Relaxed structures from a DFT study of Os on Zn's site in ZnO (P63mc)

They can include metastable forms, forms that only their symmetry keeps from distorting, and reference structures, such as a clean host or a free molecule. Many lattices were held, and may come from another functional. Learned potentials proposed many of the starting structures, and made any amorphous part.

A supercell with the defect (70 O, 1 Os and 69 Zn atoms, charge +2), relaxed in r2SCAN:
140
Lattice="0 11.2078 -5.2115 8.0885 -8.4059 -5.2115 -8.0885 -8.4059 -5.2115" pbc="T T T"
O -0.014 -3.742 -13.701
O -0.002 -9.343 -13.643
Zn -0.02 -7.468 -13.032
Zn -1.614 -4.671 -13.03
Zn 1.6 -4.661 -13.04
Zn -3.241 -1.884 -13.039
Zn 0.006 -1.885 -13.039
Zn 3.235 -1.877 -13.023
O -3.226 -7.478 -11.055
O -0.009 -7.479 -11.055
O 3.222 -7.483 -11.051
O -1.618 -4.671 -11.062
O 1.621 -4.67 -11.062
O -3.248 -1.882 -11.058
O 0.012 -1.881 -11.058
O 3.245 -1.86 -11.05
O 1.633 0.934 -11.051
O -0.011 -13.07 -11.02
O -1.619 -10.279 -11.035
O 1.609 -10.278 -11.042
O -4.868 0.934 -11.048
O -1.617 0.938 -10.964
O 4.852 0.934 -11.031
Zn -0.022 -14.956 -10.46
Zn -1.618 -0.987 -10.467
Zn -3.278 1.898 -10.455
Zn 0.043 1.898 -10.454
Zn 6.469 1.895 -10.461
Zn -1.618 -12.124 -10.368
Zn 1.621 -12.14 -10.405
Zn -0.008 -9.338 -10.407
Zn -1.618 -6.534 -10.426
Zn 1.593 -6.534 -10.44
Zn -3.236 -3.75 -10.43
Zn 0 -3.748 -10.431
Zn 3.219 -3.72 -10.432
Zn -4.856 -0.939 -10.428
Zn 1.621 -0.938 -10.43
Zn 4.856 -0.938 -10.401
Zn -6.475 1.863 -10.392
Zn 3.238 1.863 -10.389
O -4.856 -6.532 -8.46
O 1.625 -6.532 -8.459
O -6.472 -3.736 -8.453
O -3.237 -3.743 -8.453
O 0.002 -3.743 -8.454
O 3.233 -3.737 -8.451
O 6.471 1.884 -8.489
O -1.619 4.672 -8.454
O 4.87 4.663 -8.487
O -1.617 -12.128 -8.396
O 1.625 -12.145 -8.435
O -3.229 -9.336 -8.42
O -0.004 -9.334 -8.422
O 3.248 -9.336 -8.444
O -1.617 -6.527 -8.45
O 4.829 -6.52 -8.377
O 6.469 -3.748 -8.441
O -1.617 -0.96 -8.433
O -4.856 -0.935 -8.449
O 1.621 -0.936 -8.45
O 4.858 -0.938 -8.432
O -6.481 1.87 -8.428
O -3.255 1.879 -8.425
O 0.02 1.878 -8.424
O 3.245 1.868 -8.426
O -4.86 4.67 -8.442
O 1.624 4.673 -8.44
Zn -1.617 0.93 -8.219
Zn -4.842 -10.281 -7.816
Zn -1.614 -10.265 -7.764
Zn 1.605 -10.284 -7.82
Zn 4.768 -10.346 -7.76
Zn -3.223 -7.458 -7.824
Zn -0.008 -7.456 -7.825
Zn 3.14 -7.513 -7.76
Zn -4.851 -4.664 -7.823
Zn -1.616 -4.663 -7.821
Zn 1.611 -4.666 -7.818
Zn -6.471 -1.859 -7.806
Zn -3.259 -1.889 -7.829
Zn 0.027 -1.889 -7.829
Zn 3.238 -1.859 -7.808
Zn 6.474 -1.856 -7.794
Zn -4.883 0.923 -7.824
Zn 1.646 0.92 -7.819
Zn 4.875 0.937 -7.822
Zn 3.253 3.744 -7.832
Zn -3.239 3.766 -7.822
Zn 0.002 3.767 -7.826
Zn -1.618 6.532 -7.81
Zn 1.619 6.533 -7.807
Zn 4.837 -4.558 -7.745
O 6.471 -7.472 -6.039
O 3.233 3.735 -5.852
O -6.473 -7.479 -5.819
O -3.243 -7.454 -5.843
O 0.008 -7.453 -5.843
O 3.236 -7.479 -5.818
O -4.864 -4.669 -5.847
O -1.618 -4.662 -5.844
O 1.628 -4.668 -5.845
O 4.863 -4.666 -5.805
O -3.252 -1.875 -5.846
O 0.016 -1.875 -5.846
O 3.244 -1.871 -5.831
O 1.63 0.923 -5.838
O -3.234 3.753 -5.84
O -0.003 3.754 -5.842
O -1.62 6.543 -5.839
O 1.608 6.547 -5.837
O -0.001 9.338 -5.815
Zn -1.618 -1.029 -5.282
Zn -3.314 1.913 -5.281
Zn 0.08 1.916 -5.277
Zn 4.875 -6.553 -5.246
Zn -4.858 -6.523 -5.201
Zn -1.618 -6.528 -5.223
Zn 1.622 -6.522 -5.199
Zn -3.244 -3.756 -5.221
Zn 0.007 -3.755 -5.222
Zn 3.231 -3.735 -5.192
Zn -4.869 -0.943 -5.213
Zn 1.632 -0.944 -5.212
Zn 4.859 -0.93 -5.194
Zn 3.26 1.871 -5.231
Zn -1.618 4.687 -5.21
Zn 1.634 4.684 -5.223
Zn -0.007 7.465 -5.189
O -1.617 0.933 -5.104
O -3.23 -3.741 -3.244
O -0.006 -3.738 -3.243
O 3.23 -3.737 -3.222
O -1.618 -0.966 -3.173
O 1.605 -0.929 -3.231
O 0.026 1.885 -3.169
Os -1.617 0.933 -2.945
Zn 0.082 -1.936 -2.542
Zn 1.721 0.894 -2.55
Zn 0.013 3.845 -2.54
